Relaxed point defects in GaNaMg14S16 (I4/mmm)

Each is one defect in a periodic cell, named by the atoms that it adds and removes. Nearby atoms may have rearranged, and its site needn't be the most stable one. Unless it was free, the lattice is the bulk crystal's, which may come from another functional.

Ga in place of one S atom (Ga3Mg28Na2S31, charge +1), loosely relaxed in r2SCAN:
64
Lattice="0 0 -10.3948 10.4435 0 0 0 -10.4435 0" pbc="T T T"
Mg 5.289 -10.442 -10.381
S 5.267 -7.912 -10.357
Mg 7.828 -7.824 -10.377
Mg 0.002 -5.151 -10.383
S 2.531 -5.181 -10.361
Na 5.238 -5.207 -10.377
S 7.927 -5.249 -10.357
Mg 7.757 -2.686 -10.358
Mg 2.622 -2.615 -10.378
S 5.195 -2.517 -10.36
S 10.406 -2.611 -10.29
S 7.833 -0.046 -10.28
Ga 9.949 -0.522 -8.962
S 2.516 -7.925 -7.814
Mg 5.214 -7.866 -7.791
S 7.886 -7.914 -7.773
Mg 10.419 -7.663 -7.797
Mg 7.784 -5.271 -7.785
Mg 2.578 -5.227 -7.793
Mg 5.167 -2.659 -7.786
S 2.526 -2.559 -7.775
Mg 2.776 -0.026 -7.793
S 10.424 -5.231 -7.75
S 7.737 -2.699 -7.734
S 5.207 -0.021 -7.747
S 5.166 -5.276 -7.577
Mg 10.361 -2.821 -7.625
Mg 7.618 -0.08 -7.645
Na 10.417 -0.028 -5.372
Mg 2.594 -7.851 -5.189
Mg 7.839 -7.874 -5.164
S 5.213 -7.777 -5.192
S 10.44 -7.75 -5.232
S 7.738 -5.259 -5.168
S 2.665 -5.229 -5.197
Ga 5.205 -5.235 -5.173
Mg 10.427 -5.229 -5.155
S 5.186 -2.705 -5.174
S 10.415 -2.718 -5.156
Mg 2.572 -2.603 -5.165
S 2.693 -0.005 -5.23
Mg 5.214 -0.015 -5.155
S 7.728 -0.03 -5.167
Mg 7.81 -2.633 -5.142
S 5.216 -5.232 -2.782
Mg 0.001 -7.737 -2.687
Mg 2.705 0.001 -2.686
S 0.057 -10.385 -2.552
S 7.852 -7.852 -2.572
S 2.622 -7.822 -2.595
Mg 5.236 -7.844 -2.567
Mg 2.6 -5.208 -2.57
S 10.441 -5.176 -2.593
S 2.593 -2.594 -2.574
S 7.832 -2.606 -2.551
Mg 10.431 -2.581 -2.572
S 5.266 0 -2.596
Mg 7.862 -0.011 -2.581
Mg 7.837 -5.229 -2.544
Mg 5.213 -2.606 -2.547
Ga 0.472 -9.967 -0.377
S 2.737 -10.4 -0.027
S 0.036 -7.706 -0.038
Mg 2.731 -7.716 -0.006

Ga in place of one S atom (Ga3Mg28Na2S31, charge +3), relaxed in r2SCAN:
64
Lattice="0 0 -10.3948 10.4435 0 0 0 -10.4435 0" pbc="T T T"
Na 5.291 -5.252 -10.39
Mg 0.027 -5.128 -10.387
S 0.156 -2.569 -10.38
Mg 7.844 -2.645 -10.385
S 5.277 -2.496 -10.389
Ga 9.925 -9.939 -10.289
Mg 2.913 -3.061 -10.249
S 0.059 -10.417 -8.116
S 2.607 -7.898 -7.85
Mg 5.23 -7.833 -7.794
S 7.846 -7.849 -7.833
Mg 2.615 -5.27 -7.76
S 0.032 -5.206 -7.786
Mg 7.865 -5.208 -7.792
Mg 0.024 -2.638 -7.768
S 2.644 -2.593 -7.824
Mg 5.276 -2.608 -7.769
S 7.877 -2.576 -7.803
S 5.181 -0.004 -7.846
Mg 0.005 -7.755 -7.723
Mg 2.645 -0.016 -7.713
Mg 7.758 0 -7.725
S 5.228 -5.218 -7.591
S 2.695 -0.012 -5.273
Mg 5.238 -10.441 -5.238
S 7.74 -10.426 -5.196
Na 10.42 -10.418 -5.2
Mg 2.606 -7.821 -5.224
S 5.221 -7.767 -5.194
Mg 7.852 -7.826 -5.199
S 0.019 -7.727 -5.185
Mg 0.015 -5.197 -5.195
S 2.709 -5.207 -5.173
Ga 5.255 -5.214 -5.194
S 7.769 -5.212 -5.186
S 0.048 -2.671 -5.182
S 5.223 -2.667 -5.177
Mg 2.62 -2.616 -5.229
Mg 7.878 -2.591 -5.194
Mg 2.778 -10.337 -2.915
S 5.23 -5.207 -2.791
Mg 7.732 -10.438 -2.668
S 5.213 -10.436 -2.579
S 2.618 -7.878 -2.568
S 7.871 -7.86 -2.562
Mg 5.25 -7.815 -2.605
Mg 0.019 -7.739 -2.645
Mg 2.623 -5.267 -2.602
S 0.04 -5.211 -2.596
Mg 7.868 -5.205 -2.594
Mg 10.431 -2.682 -2.626
Mg 5.273 -2.603 -2.591
S 7.878 -2.564 -2.579
S 2.621 -2.485 -2.444
S 0.128 -10.42 -2.174
Ga 1.76 -0.802 -0.504
S 5.162 -7.981 -0.009
S 0.026 -7.768 0
Mg 2.664 -7.752 -0.003
Mg 7.701 -7.674 -0.002
S 2.54 -5.352 -0.007
S 7.974 -5.17 -0.001
Mg 5.243 -0.01 -0.005
S 7.78 -0.006 -0.02

Ga in place of one S atom (Ga3Mg28Na2S31, charge +5), loosely relaxed in r2SCAN:
64
Lattice="0 0 -10.3948 10.4435 0 0 0 -10.4435 0" pbc="T T T"
Mg 5.206 -10.431 -10.38
Mg 7.764 -7.747 -10.391
Na 5.18 -5.262 -10.369
Mg 0.011 -5.24 -10.377
Mg 2.701 -2.679 -10.391
S 5.251 -7.948 -10.334
Mg 2.772 -7.669 -10.33
S 7.952 -5.306 -10.299
S 2.492 -5.189 -10.337
S 5.147 -2.492 -10.308
S 10.408 -7.89 -10.231
S 2.569 -0.041 -10.225
Ga 9.175 -1.25 -9.582
S 8.144 -2.291 -7.92
S 2.562 -7.883 -7.775
S 7.931 -7.923 -7.757
Mg 5.196 -7.81 -7.756
S 10.426 -5.261 -7.788
Mg 2.636 -5.247 -7.756
S 2.528 -2.521 -7.762
S 5.182 -0.02 -7.787
Mg 2.799 -10.404 -7.653
Mg 0.046 -7.644 -7.654
Mg 7.838 -5.404 -7.744
Mg 5.046 -2.608 -7.749
S 5.264 -5.183 -7.57
Mg 7.498 -10.283 -7.52
Mg 0.163 -2.941 -7.533
Na 0.017 -10.423 -5.254
S 2.701 -10.431 -5.201
S 0.011 -7.737 -5.198
S 5.235 -7.747 -5.176
S 2.696 -5.209 -5.178
Ga 5.219 -5.218 -5.161
S 7.786 -5.163 -5.226
S 5.279 -2.662 -5.229
Mg 5.215 -10.428 -5.13
Mg 2.619 -7.823 -5.136
Mg 7.843 -7.815 -5.135
Mg 0.015 -5.223 -5.129
S 10.431 -2.684 -5.142
Mg 2.627 -2.6 -5.138
S 7.755 -0.022 -5.134
Mg 7.853 -2.597 -5.022
S 5.242 -5.201 -2.772
Mg 10.423 -7.703 -2.739
Mg 2.738 -0.018 -2.745
Mg 7.792 -10.403 -2.648
Mg 5.227 -7.816 -2.56
S 7.866 -7.817 -2.571
Mg 7.847 -5.254 -2.629
Mg 2.624 -5.216 -2.56
Mg 0.04 -2.647 -2.649
S 2.623 -2.576 -2.569
Mg 5.189 -2.594 -2.629
S 10.437 -0.001 -2.567
S 5.239 -10.436 -2.542
S 2.569 -7.874 -2.497
S 0.003 -5.198 -2.536
S 7.852 -2.593 -2.52
Ga 0.636 -9.822 -0.597
Mg 7.405 -3.049 -0.206
S 7.81 -10.288 -0.038
S 0.146 -2.621 -0.015

Ga in place of one S atom (Ga3Mg28Na2S31, charge -1), relaxed in r2SCAN:
64
Lattice="0 0 -10.3948 10.4435 0 0 0 -10.4435 0" pbc="T T T"
S 5.175 -7.91 -10.392
Mg 7.878 -2.568 -10.392
Ga 10.409 -0.028 -8.055
Mg 7.728 -10.239 -7.778
S 2.483 -7.956 -7.798
Mg 5.136 -7.843 -7.822
Mg 10.228 -7.758 -7.79
S 7.688 -7.698 -7.783
Mg 2.597 -5.304 -7.828
S 10.438 -5.234 -7.76
Mg 7.831 -5.148 -7.825
S 2.742 -2.753 -7.788
Mg 0.2 -2.711 -7.773
Mg 5.292 -2.609 -7.83
S 7.93 -2.509 -7.79
Mg 2.682 -0.212 -7.784
S 5.212 -0.003 -7.761
S 5.212 -5.229 -7.604
S 7.713 -10.412 -5.165
Mg 2.543 -7.904 -5.202
S 5.175 -7.758 -5.197
Mg 7.808 -7.826 -5.187
S 10.395 -7.739 -5.177
S 2.686 -5.267 -5.208
Ga 5.215 -5.227 -5.206
S 7.745 -5.193 -5.196
Mg 10.437 -5.235 -5.182
S 0.034 -2.738 -5.172
S 5.249 -2.699 -5.206
Mg 2.617 -2.635 -5.189
Mg 7.889 -2.556 -5.197
S 2.712 -0.051 -5.181
Mg 5.213 -0.008 -5.183
Na 10.431 -0.025 -5.188
S 5.213 -5.232 -2.809
Mg 7.8 -10.422 -2.589
S 2.591 -7.853 -2.612
Mg 5.188 -7.854 -2.576
S 7.793 -7.804 -2.606
Mg 10.41 -7.808 -2.607
Mg 2.59 -5.255 -2.581
Mg 7.838 -5.198 -2.572
S 10.435 -5.227 -2.639
Mg 0.02 -2.645 -2.588
S 2.638 -2.649 -2.604
Mg 5.244 -2.606 -2.578
S 7.844 -2.599 -2.605
Mg 2.637 -0.033 -2.604
S 5.215 -0.008 -2.642
S 0.002 -0.006 -2.406
Ga 0.04 -10.389 -0.051
S 7.734 -10.404 -0.034
Mg 2.578 -7.867 -0.007
Mg 7.781 -7.797 -0.006
S 10.4 -7.746 -0.049
S 2.531 -5.271 -0.004
Na 5.215 -5.226 -0.012
S 7.903 -5.19 0.001
Mg 10.437 -5.222 -0.035
S 0.038 -2.719 -0.024
Mg 2.645 -2.659 -0.002
S 5.259 -2.54 -0.006
S 2.708 -0.04 -0.034
Mg 5.226 -0.004 -0.036

Ga in place of one S atom (Ga3Mg28Na2S31, charge -3), relaxed in r2SCAN:
64
Lattice="0 0 -10.3948 10.4435 0 0 0 -10.4435 0" pbc="T T T"
Mg 2.619 -7.829 -10.39
Mg 7.836 -7.836 -10.388
Mg 2.589 -2.587 -10.381
Mg 7.833 -2.614 -10.39
Ga 10.393 -10.38 -10.268
Ga 0.005 -0.002 -7.907
Mg 2.57 -10.416 -7.799
S 5.229 -10.441 -7.769
Mg 0.03 -7.873 -7.812
Mg 5.236 -7.821 -7.831
S 7.762 -7.76 -7.787
S 2.709 -7.729 -7.797
S 0 -5.23 -7.77
Mg 2.623 -5.206 -7.832
Mg 7.822 -5.234 -7.831
S 2.684 -2.683 -7.79
S 7.731 -2.708 -7.8
Mg 5.207 -2.619 -7.832
Mg 10.417 -2.569 -7.797
Mg 7.878 -0.029 -7.813
S 5.224 -5.22 -7.638
Mg 2.593 -7.854 -5.218
Mg 7.867 -7.867 -5.221
S 5.23 -7.762 -5.183
Mg 0.003 -5.229 -5.207
S 2.684 -5.214 -5.188
Ga 5.228 -5.226 -5.22
S 7.763 -5.228 -5.183
S 5.216 -2.684 -5.188
Mg 2.576 -2.575 -5.223
Mg 7.855 -2.592 -5.217
Na 0.015 -0.018 -5.188
Mg 5.229 -0.001 -5.208
S 2.737 -10.432 -5.144
S 0.01 -7.728 -5.141
S 10.433 -2.737 -5.143
S 7.726 -0.01 -5.141
S 5.221 -5.219 -2.784
S 5.215 -10.439 -2.662
S 10.442 -5.214 -2.661
Mg 2.627 -10.436 -2.583
Mg 0.005 -7.813 -2.603
S 2.628 -7.813 -2.615
Mg 5.224 -7.843 -2.585
S 7.823 -7.823 -2.618
Mg 2.597 -5.217 -2.584
Mg 7.845 -5.224 -2.585
S 2.616 -2.617 -2.614
Mg 5.217 -2.595 -2.584
S 7.814 -2.628 -2.614
Mg 10.436 -2.624 -2.58
Mg 7.814 -0.005 -2.601
S 0.001 0 -2.366
S 2.754 -10.426 -0.055
S 0.008 -7.705 -0.089
S 10.429 -2.752 -0.052
S 7.704 -0.004 -0.087
Mg 5.222 -10.439 -0.034
S 5.233 -7.895 -0.027
Mg -0.001 -5.22 -0.033
S 2.54 -5.211 -0.028
Na 5.219 -5.21 -0.021
S 7.901 -5.233 -0.027
S 5.212 -2.537 -0.028

Ga in place of one S atom (Ga3Mg28Na2S31, charge +2, atomic moments summing to 0.6 μB), loosely relaxed in r2SCAN:
64
Lattice="0 0 -10.3948 10.4435 0 0 0 -10.4435 0" pbc="T T T"
S 2.655 -10.422 -10.39
Mg 5.287 -10.44 -10.385
S 5.252 -7.924 -10.353
Mg 7.802 -7.81 -10.376
Mg 2.736 -7.707 -10.388
Mg 0.003 -5.16 -10.387
S 2.519 -5.192 -10.356
Na 5.236 -5.207 -10.378
Mg 7.745 -2.697 -10.391
Mg 2.632 -2.641 -10.377
S 5.197 -2.505 -10.353
S 7.938 -5.246 -10.349
S 10.416 -2.587 -10.294
S 7.863 -0.028 -10.286
Ga 9.865 -0.596 -8.994
S 2.52 -7.925 -7.813
S 7.878 -7.91 -7.773
Mg 5.203 -7.844 -7.783
Mg 10.421 -7.687 -7.763
Mg 7.806 -5.26 -7.779
S 10.431 -5.263 -7.771
Mg 2.596 -5.242 -7.786
S 2.529 -2.562 -7.774
Mg 5.185 -2.635 -7.782
S 7.837 -2.61 -7.763
Mg 2.756 -0.022 -7.759
S 5.178 -0.013 -7.77
Mg 7.554 -10.438 -7.624
S 5.196 -5.241 -7.577
Mg 0.005 -2.891 -7.612
Na 10.422 -0.025 -5.348
Mg 7.832 -7.85 -5.158
Mg 2.595 -7.849 -5.182
S 5.21 -7.771 -5.188
S 10.436 -7.755 -5.226
S 2.671 -5.231 -5.195
Ga 5.212 -5.23 -5.17
S 7.749 -5.235 -5.176
Mg 10.433 -5.238 -5.154
S 5.208 -2.695 -5.185
S 10.43 -2.72 -5.16
Mg 2.593 -2.609 -5.159
S 2.691 -0.007 -5.224
Mg 5.207 -0.01 -5.152
S 7.726 -0.012 -5.168
Mg 7.827 -2.616 -5.146
S 5.215 -5.229 -2.782
Mg 10.433 -7.734 -2.705
Mg 2.708 -0.008 -2.706
S 0.031 -10.406 -2.557
S 2.606 -7.838 -2.576
Mg 5.231 -7.838 -2.568
S 7.851 -7.849 -2.566
Mg 2.604 -5.212 -2.57
S 10.439 -5.191 -2.582
S 2.596 -2.592 -2.568
Mg 5.218 -2.611 -2.555
S 7.84 -2.6 -2.555
Mg 10.436 -2.61 -2.595
S 5.252 -0.001 -2.581
Mg 7.833 -0.006 -2.599
Mg 7.831 -5.226 -2.55
Ga 0.494 -9.955 -0.45
S 0.018 -7.794 -0.003

Ga in place of one S atom (Ga3Mg28Na2S31, charge +4, atomic moments summing to 0.6 μB), loosely relaxed in r2SCAN:
64
Lattice="0 0 -10.3948 10.4435 0 0 0 -10.4435 0" pbc="T T T"
Mg 2.751 -7.693 -10.374
Na 5.196 -5.246 -10.392
Mg 10.441 -5.231 -10.384
Mg 5.215 0 -10.384
S 5.242 -7.946 -10.343
S 10.423 -7.84 -10.288
S 7.93 -5.273 -10.32
S 2.496 -5.203 -10.346
S 5.179 -2.511 -10.323
S 2.607 -0.025 -10.284
Ga 9.41 -1.032 -9.412
S 8.169 -2.273 -7.908
S 2.543 -7.901 -7.793
S 7.925 -7.923 -7.778
Mg 5.189 -7.816 -7.78
Mg 7.836 -5.388 -7.778
Mg 2.63 -5.255 -7.783
S 10.429 -5.269 -7.776
Mg 5.056 -2.611 -7.782
S 2.518 -2.519 -7.782
S 5.174 -0.019 -7.774
Mg 2.782 -10.418 -7.678
Mg 0.027 -7.661 -7.68
S 5.258 -5.189 -7.581
Mg 7.502 -10.295 -7.528
Mg 0.149 -2.941 -7.527
S 5.275 -2.665 -5.25
S 2.685 -10.437 -5.197
Na 10.438 -10.432 -5.187
S 0.008 -7.75 -5.195
S 5.236 -7.75 -5.204
S 2.69 -5.21 -5.208
Ga 5.219 -5.216 -5.172
S 7.778 -5.17 -5.245
Mg 5.201 -10.433 -5.125
Mg 2.616 -7.83 -5.15
Mg 7.847 -7.814 -5.138
Mg 0.007 -5.235 -5.124
S 0.006 -2.69 -5.128
Mg 2.63 -2.597 -5.14
Mg 7.865 -2.585 -5.075
S 7.745 -0.003 -5.126
S 5.239 -5.207 -2.793
Mg 10.44 -7.75 -2.689
Mg 2.692 -0.003 -2.692
S 5.224 -10.437 -2.559
Mg 7.802 -10.418 -2.622
Mg 5.226 -7.823 -2.576
S 7.854 -7.817 -2.575
S 0.005 -5.216 -2.557
Mg 2.62 -5.218 -2.576
Mg 7.845 -5.234 -2.604
Mg 0.026 -2.639 -2.624
S 2.628 -2.59 -2.574
Mg 5.209 -2.599 -2.606
S 7.838 -2.604 -2.561
S 0.015 -10.426 -2.47
S 2.597 -7.846 -2.538
Ga 0.51 -9.938 -0.361
Mg 7.577 -2.874 -0.14
S 7.758 -10.393 -0.04
Mg 7.769 -7.785 -0.009
S 0.042 -2.687 -0.042
Mg 2.662 -2.677 -0.01

Ga in place of one S atom (Ga3Mg28Na2S31, charge -2, atomic moments summing to 0.5 μB), relaxed in r2SCAN:
64
Lattice="0 0 -10.3948 10.4435 0 0 0 -10.4435 0" pbc="T T T"
Ga 10.411 -10.402 -10.359
Mg 2.601 -7.847 -10.388
Mg 2.613 -2.613 -10.391
Mg 7.849 -2.599 -10.387
Ga -0.001 -10.442 -7.965
S 5.226 -10.441 -7.764
Mg 7.819 -10.342 -7.8
S 2.628 -7.812 -7.794
Mg 5.186 -7.823 -7.828
Mg 10.344 -7.819 -7.8
S 7.721 -7.719 -7.788
Mg 2.617 -5.255 -7.832
Mg 7.823 -5.183 -7.828
S 10.441 -5.225 -7.765
S 2.724 -2.721 -7.792
Mg 0.102 -2.622 -7.795
Mg 5.257 -2.618 -7.832
S 7.813 -2.625 -7.794
Mg 2.624 -0.1 -7.794
S 5.22 -5.22 -7.607
S 7.724 -10.431 -5.16
Mg 2.574 -7.873 -5.213
Mg 7.845 -7.845 -5.206
S 5.21 -7.748 -5.186
S 10.431 -7.722 -5.159
Mg 0.003 -5.225 -5.196
S 2.696 -5.232 -5.194
Ga 5.224 -5.221 -5.211
S 7.75 -5.209 -5.186
S 0.015 -2.733 -5.166
S 5.233 -2.693 -5.193
Mg 2.599 -2.598 -5.208
Mg 7.874 -2.573 -5.213
Na 0.012 -0.01 -5.183
S 2.735 -0.015 -5.166
Mg 5.227 0 -5.196
S 5.221 -5.221 -2.806
S 5.219 -10.442 -2.655
S 10.442 -5.218 -2.654
Mg 7.809 -10.435 -2.6
S 2.615 -7.827 -2.612
Mg 5.215 -7.848 -2.58
S 7.817 -7.815 -2.613
Mg 10.437 -7.807 -2.601
Mg 2.594 -5.226 -2.582
Mg 7.848 -5.213 -2.579
Mg 0.006 -2.633 -2.588
S 2.624 -2.622 -2.61
Mg 5.227 -2.593 -2.581
S 7.829 -2.612 -2.611
Mg 2.634 -0.004 -2.589
S 0.003 -0.002 -2.39
S 7.721 -10.429 -0.061
S 10.43 -7.719 -0.063
Mg 5.222 -10.439 -0.039
S 5.214 -7.897 -0.016
Mg 7.816 -7.815 -0.001
S 2.538 -5.234 -0.02
Na 5.217 -5.213 -0.012
S 7.902 -5.214 -0.016
Mg 10.442 -5.219 -0.039
S 0.007 -2.737 -0.041
S 5.235 -2.535 -0.02
S 2.739 -0.005 -0.04

Mg in place of one Na atom (Ga4Mg57Na3S64, charge +1), relaxed in r2SCAN:
128
Lattice="0 -10.4435 10.3948 10.4435 0 10.3948 -10.4435 0 10.3948" pbc="T T T"
S 0 0 2.498
Mg 0 -5.214 5.197
S 0.001 -2.598 5.198
Mg -5.214 0 5.197
S -2.599 0 5.198
Mg 0 0.001 5.198
S 2.599 0 5.198
Mg 5.214 0.001 5.197
Mg -2.597 -5.222 7.811
S 0.001 -5.217 7.786
Mg 2.598 -5.223 7.81
Mg -5.223 -2.598 7.811
S -2.613 -2.612 7.797
Mg -0.001 -2.624 7.8
S 2.611 -2.611 7.797
Mg 5.223 -2.598 7.81
S -5.216 0 7.786
Mg -2.623 0 7.8
S 5.217 -0.001 7.786
S 0.001 0 7.895
S 0.001 -7.932 10.394
Mg -2.629 -7.814 10.393
Na -5.222 -5.221 10.396
S -2.501 -5.221 10.396
Mg 0 -5.221 10.395
S 2.501 -5.222 10.394
Na 5.222 -5.221 10.395
Mg -7.814 -2.629 10.393
Mg -2.629 -2.629 10.396
Mg 2.629 -2.629 10.396
S -5.221 -2.501 10.396
S -0.001 -2.51 10.396
S 5.222 -2.501 10.395
S -7.933 0.001 10.394
Mg -5.222 0 10.395
S -2.51 -0.001 10.396
Ga 0 0 10.42
S 2.51 0.001 10.396
Mg 5.221 0 10.395
S 7.933 -0.001 10.394
S 0 0 12.813
S -2.611 -7.832 12.993
Mg 0.001 -7.82 12.99
S 2.613 -7.831 12.992
Mg -2.598 -5.22 12.98
S -0.001 -5.227 13.003
Mg 2.597 -5.22 12.979
S -7.832 -2.611 12.992
Mg -5.22 -2.598 12.98
S -2.611 -2.611 12.993
Mg 0 -2.613 13.022
S 2.612 -2.611 12.993
Mg 5.221 -2.597 12.979
S 7.831 -2.612 12.992
Mg -7.819 0.001 12.99
S -5.226 0 13.003
Mg -2.613 0 13.022
Mg 2.614 0 13.022
S 5.227 0.001 13.003
Mg 7.82 -0.001 12.99
S -5.222 -5.222 13.205
S 5.222 -5.221 13.204
S -5.223 -7.768 15.592
Mg -2.615 -7.828 15.592
S 0 -7.844 15.593
Mg 2.616 -7.828 15.592
S 5.223 -7.768 15.593
S -7.768 -5.223 15.593
Ga -5.222 -5.221 15.592
S -2.675 -5.22 15.592
Mg 0 -5.229 15.592
S 2.676 -5.221 15.593
Ga 5.222 -5.221 15.592
S 7.768 -5.222 15.592
S -5.22 -2.674 15.592
S 0 -2.719 15.592
S 5.221 -2.675 15.592
Mg -7.828 -2.616 15.592
Mg -2.586 -2.586 15.592
Mg 2.586 -2.585 15.592
Mg 7.829 -2.615 15.592
S -2.72 -0.001 15.592
Na 0 0 15.592
S 2.72 0.001 15.592
S -5.221 -5.222 17.98
S 5.222 -5.222 17.981
Mg 2.624 -10.442 18.195
S -7.833 -7.832 18.191
Mg -5.223 -7.846 18.205
S -2.612 -7.832 18.192
Mg 0 -7.82 18.195
S 2.612 -7.83 18.192
Mg 5.223 -7.846 18.206
S 7.832 -7.831 18.191
Mg -2.597 -5.22 18.205
S 0 -5.227 18.181
Mg 2.598 -5.22 18.206
S -2.611 -2.611 18.191
Mg 0 -2.613 18.162
S 2.611 -2.611 18.191
Mg -2.613 0.001 18.163
Mg 2.614 0 18.162
S 0 0 18.371
S -5.221 -7.942 20.789
S 0.001 -7.933 20.791
S 5.222 -7.942 20.791
Mg -7.814 -7.814 20.788
Mg -2.629 -7.814 20.791
Mg 2.63 -7.814 20.791
S -2.501 -5.221 20.789
Mg 0 -5.221 20.789
S 2.501 -5.222 20.791
Mg -2.629 -2.629 20.788
S -0.001 -2.51 20.789
Ga 0 0 20.764
Mg -5.22 -7.846 23.374
S -2.611 -7.832 23.388
Mg 0 -7.83 23.417
S 2.611 -7.832 23.388
Mg 5.221 -7.846 23.375
Mg -2.597 -5.223 23.374
S 0.001 -5.217 23.398
Mg 2.598 -5.223 23.375
Mg -0.001 -2.624 23.385
Mg -2.585 -7.858 25.987
Mg 2.586 -7.857 25.987
S 0.001 -7.724 25.987
Mg 0 -7.83 28.557

Mg in place of one Ga atom (Ga3Mg57Na4S64, charge -1), relaxed in r2SCAN:
128
Lattice="0 -10.4435 10.3948 10.4435 0 10.3948 -10.4435 0 10.3948" pbc="T T T"
Mg -0.001 -0.001 0.001
S 0.001 0.001 2.508
Mg 0 -2.588 2.601
Mg -2.588 0 2.601
Mg 2.589 -0.001 2.601
Mg 0.003 -5.222 5.198
S 0.001 -2.72 5.199
Mg -2.59 -2.591 5.199
Mg 2.592 -2.592 5.199
S -2.72 0 5.199
Na 0 0 5.214
S 2.72 0 5.199
Mg 5.222 -0.002 5.199
Mg -2.593 -5.224 7.815
S 0.002 -5.223 7.79
Mg 2.596 -5.225 7.813
Mg -5.224 -2.594 7.814
S -2.612 -2.613 7.797
Mg 0 -2.629 7.779
S 2.612 -2.613 7.798
Mg 5.224 -2.596 7.812
Mg -2.628 0 7.78
Mg 2.63 0 7.779
S 5.224 -0.002 7.791
S 0.001 0 8.005
Mg -2.612 -7.832 10.395
S 0 -7.84 10.394
Mg 2.612 -7.831 10.395
Mg 0 -5.263 10.396
Na -5.222 -5.222 10.397
S -2.514 -5.217 10.396
S 2.514 -5.218 10.392
Mg -7.83 -2.612 10.396
Mg -2.63 -2.631 10.396
Mg 2.632 -2.632 10.396
Mg 7.833 -2.612 10.396
S -5.216 -2.515 10.395
S 0.001 -2.538 10.394
S 5.22 -2.514 10.391
S -7.84 0 10.394
Mg -5.263 -0.001 10.396
S -2.537 -0.001 10.394
Ga -0.001 0 10.395
S 2.536 0.001 10.394
Mg 5.262 0 10.396
S 7.839 0 10.394
S 0.001 0 12.785
Mg 0 -7.855 12.996
S -2.612 -7.831 12.997
S 2.613 -7.832 12.997
Mg -2.596 -5.224 12.976
S -0.002 -5.222 13.002
Mg 2.593 -5.225 12.973
S -7.831 -2.614 12.998
Mg -5.224 -2.596 12.975
S -2.613 -2.612 12.995
Mg 0 -2.629 13.009
S 2.613 -2.613 12.995
Mg 5.225 -2.593 12.973
S 7.831 -2.613 12.998
S -5.221 -0.002 13.002
Mg -2.628 0 13.009
Mg 2.63 -0.001 13.009
S -5.221 -5.222 13.195
S 5.222 -5.222 13.193
Mg -5.221 -10.442 15.593
Mg -2.592 -7.852 15.594
Mg 2.591 -7.853 15.593
S -5.222 -7.75 15.592
S 5.221 -7.752 15.592
S 0 -7.724 15.595
S -7.749 -5.222 15.592
Ga -5.221 -5.222 15.593
S -2.693 -5.222 15.591
Mg -0.001 -5.222 15.593
S 2.693 -5.222 15.591
Ga 5.223 -5.222 15.593
S 7.752 -5.222 15.591
S -5.221 -2.694 15.591
S 0 -2.72 15.589
S 5.223 -2.692 15.59
Mg -2.591 -2.592 15.593
Mg 2.592 -2.591 15.592
S -2.72 -0.002 15.589
Na 0 0 15.577
S 2.72 0.001 15.589
S -5.221 -5.222 17.991
S 5.222 -5.222 17.992
S -5.222 -10.442 18.185
Mg 5.225 -7.85 18.21
S -7.83 -7.831 18.189
Mg -5.224 -7.848 18.208
S -2.612 -7.831 18.192
Mg 0.001 -7.815 18.175
S 2.613 -7.832 18.191
S 7.831 -7.831 18.188
Mg -2.595 -5.219 18.208
S -0.001 -5.221 18.185
Mg 2.594 -5.22 18.209
S -2.614 -2.613 18.19
Mg 0 -2.588 18.187
S 2.612 -2.613 18.189
Mg -2.587 0 18.187
Mg 2.589 0 18.187
S 0.001 0 18.283
S -5.218 -7.93 20.787
S 0.001 -7.906 20.789
S 5.218 -7.929 20.791
Mg -2.631 -7.812 20.791
Mg 2.631 -7.812 20.79
Na -5.222 -5.222 20.788
S -2.514 -5.225 20.786
Mg 0 -5.181 20.791
S 2.514 -5.226 20.79
S 0.002 -2.605 20.788
S 5.223 -10.441 23.396
Mg -5.224 -7.85 23.368
S -2.612 -7.831 23.389
Mg 0 -7.814 23.404
S 2.613 -7.831 23.389
Mg 5.224 -7.848 23.371
Mg -2.593 -5.219 23.368
S 0.002 -5.221 23.396
Mg 2.596 -5.22 23.37
Mg -2.591 -7.853 25.987
Mg 2.592 -7.852 25.987
S 0.001 -7.724 25.984
Mg 0 -7.856 28.582
